Relaxed structures: monolayer Bi2Te3 on Ru(11-20)

The learned potential PET-MAD placed the sheet on the contact. DFT then relaxed the sheet and the contact's outer planes.

The sheet on a slab of the contact (Bi12Ru60Te18), relaxed in r2SCAN+rVV10:
90
Lattice="4.3721 0 0 0 22.7179 0 0 0 30.6259" pbc="T T F"
Ru 0 2.272 7.013
Ru 2.186 3.786 7.013
Ru 0 6.815 7.013
Ru 2.186 8.33 7.013
Ru 0 11.359 7.013
Ru 2.186 12.873 7.013
Ru 0 15.902 7.013
Ru 2.186 17.417 7.013
Ru 0 20.446 7.013
Ru 2.186 21.961 7.013
Ru 0 0 8.255
Ru 2.186 1.514 8.255
Ru 0 4.544 8.255
Ru 2.186 6.058 8.255
Ru 0 9.087 8.255
Ru 2.186 10.602 8.255
Ru 0 13.631 8.255
Ru 2.186 15.145 8.255
Ru 0 18.174 8.255
Ru 2.186 19.689 8.255
Ru 0 2.272 9.62
Ru 2.186 3.786 9.62
Ru 0 6.815 9.62
Ru 2.186 8.33 9.62
Ru 0 11.359 9.62
Ru 2.186 12.873 9.62
Ru 0 15.902 9.62
Ru 2.186 17.417 9.62
Ru 0 20.446 9.62
Ru 2.186 21.961 9.62
Ru 0 0 10.965
Ru 2.186 1.514 10.965
Ru 0 4.544 10.965
Ru 2.186 6.058 10.965
Ru 0 9.087 10.965
Ru 2.186 10.602 10.965
Ru 0 13.631 10.965
Ru 2.186 15.145 10.965
Ru 0 18.174 10.965
Ru 2.186 19.689 10.965
Ru 2.161 3.748 12.242
Ru 4.358 2.22 12.308
Ru 4.359 6.795 12.291
Ru 2.184 8.322 12.262
Ru 0.001 11.373 12.255
Ru 2.173 12.902 12.28
Ru 4.342 15.934 12.254
Ru 2.2 17.474 12.297
Ru 0.062 20.466 12.254
Ru 2.241 21.934 12.265
Ru 2.14 1.464 13.607
Ru 4.317 4.502 13.63
Ru 2.135 15.242 13.647
Ru 0.013 18.212 13.632
Ru 2.313 19.817 13.6
Ru 0.063 22.564 13.627
Ru 0.001 9.022 13.656
Ru 2.193 10.694 13.677
Ru 2.147 6.156 13.821
Ru 4.34 13.548 13.771
Te 2.071 3.652 14.965
Te 2.19 8.447 15.143
Te 0.012 11.208 15.136
Te 4.276 16.043 15.058
Bi 2.157 13.427 15.607
Bi 4.343 6.119 15.808
Te 1.024 19.346 15.843
Te 3.312 0.613 15.884
Bi 1.133 21.929 17.465
Bi 3.675 3.426 17.72
Bi 3.101 17.871 17.677
Bi 3.075 10.273 18.056
Te 3.194 12.851 19.419
Te 1.048 16.483 19.414
Te 3.23 20.391 19.386
Te 1.024 1.647 19.579
Te 0.861 8.861 19.555
Te 3.01 5.513 19.703
Bi 0.972 11.628 21.429
Bi 1.018 19.14 21.439
Bi 0.911 4.122 21.543
Bi 3.229 0.372 21.615
Bi 3.158 15.406 21.6
Bi 3.128 7.869 21.996
Te 1.029 14.078 23.232
Te 3.21 17.904 23.207
Te 0.982 21.605 23.197
Te 3.047 2.76 23.329
Te 3.176 10.512 23.334
Te 0.921 6.544 23.557

The sheet on a slab of the contact (Bi12Ru70Te18), relaxed in r2SCAN+rVV10:
100
Lattice="4.3721 0 0 0 22.7179 0 0 0 31.8243" pbc="T T F"
Ru 0 0 7.01
Ru 2.186 1.514 7.01
Ru 0 4.544 7.01
Ru 2.186 6.058 7.01
Ru 0 9.087 7.01
Ru 2.186 10.602 7.01
Ru 0 13.631 7.01
Ru 2.186 15.145 7.01
Ru 0 18.174 7.01
Ru 2.186 19.689 7.01
Ru 0 2.272 8.252
Ru 2.186 3.786 8.252
Ru 0 6.815 8.252
Ru 2.186 8.33 8.252
Ru 0 11.359 8.252
Ru 2.186 12.873 8.252
Ru 0 15.902 8.252
Ru 2.186 17.417 8.252
Ru 0 20.446 8.252
Ru 2.186 21.961 8.252
Ru 0 0 9.604
Ru 2.186 1.514 9.604
Ru 0 4.544 9.604
Ru 2.186 6.058 9.604
Ru 0 9.087 9.604
Ru 2.186 10.602 9.604
Ru 0 13.631 9.604
Ru 2.186 15.145 9.604
Ru 0 18.174 9.604
Ru 2.186 19.689 9.604
Ru 0 2.272 10.972
Ru 2.186 3.786 10.972
Ru 0 6.815 10.972
Ru 2.186 8.33 10.972
Ru 0 11.359 10.972
Ru 2.186 12.873 10.972
Ru 0 15.902 10.972
Ru 2.186 17.417 10.972
Ru 0 20.446 10.972
Ru 2.186 21.961 10.972
Ru 0 0 12.315
Ru 2.186 1.514 12.315
Ru 0 4.544 12.315
Ru 2.186 6.058 12.315
Ru 0 9.087 12.315
Ru 2.186 10.602 12.315
Ru 0 13.631 12.315
Ru 2.186 15.145 12.315
Ru 0 18.174 12.315
Ru 2.186 19.689 12.315
Ru 4.349 2.241 13.621
Ru 2.159 3.768 13.595
Ru 4.364 6.81 13.618
Ru 0.018 11.384 13.586
Ru 2.216 12.891 13.633
Ru 4.355 15.908 13.6
Ru 2.155 17.408 13.593
Ru 0.006 20.463 13.637
Ru 2.187 21.959 13.632
Ru 2.186 8.334 13.658
Ru 2.144 1.56 14.969
Ru 4.33 4.424 15.021
Ru 2.167 6.062 15.018
Ru 2.193 10.636 14.957
Ru 0.127 13.676 14.973
Ru 2.244 15.205 15.042
Ru 4.294 18.131 14.974
Ru 2.194 19.735 14.98
Ru 4.361 22.672 15.023
Ru 0.016 8.963 15.213
Te 0 11.469 16.3
Te 2.011 17.439 16.42
Te 2.106 3.709 16.483
Te 4.35 6.651 16.479
Bi 0.081 20.35 16.678
Te 2.742 0.293 17.145
Bi 2.218 9.081 17.191
Te 3.504 14.54 17.264
Bi 2.087 12.115 18.769
Bi 3.806 2.419 19.004
Bi 3.986 17.619 19.063
Bi 1.788 6.474 19.235
Te 3.857 20.167 20.603
Te 1.705 1.236 20.737
Te 1.758 16.225 20.68
Te 1.45 8.772 20.993
Te 4.006 12.471 20.97
Te 3.778 5.017 21.083
Bi 1.693 18.884 22.526
Bi 3.753 7.535 23.026
Bi 3.932 15.141 22.952
Bi 3.797 22.681 22.95
Bi 1.649 3.742 23.068
Bi 1.901 11.296 23.073
Te 3.868 17.722 24.419
Te 1.656 21.311 24.462
Te 1.745 13.894 24.644
Te 3.749 2.334 24.743
Te 1.499 6.194 24.775
Te 3.961 10.06 24.792
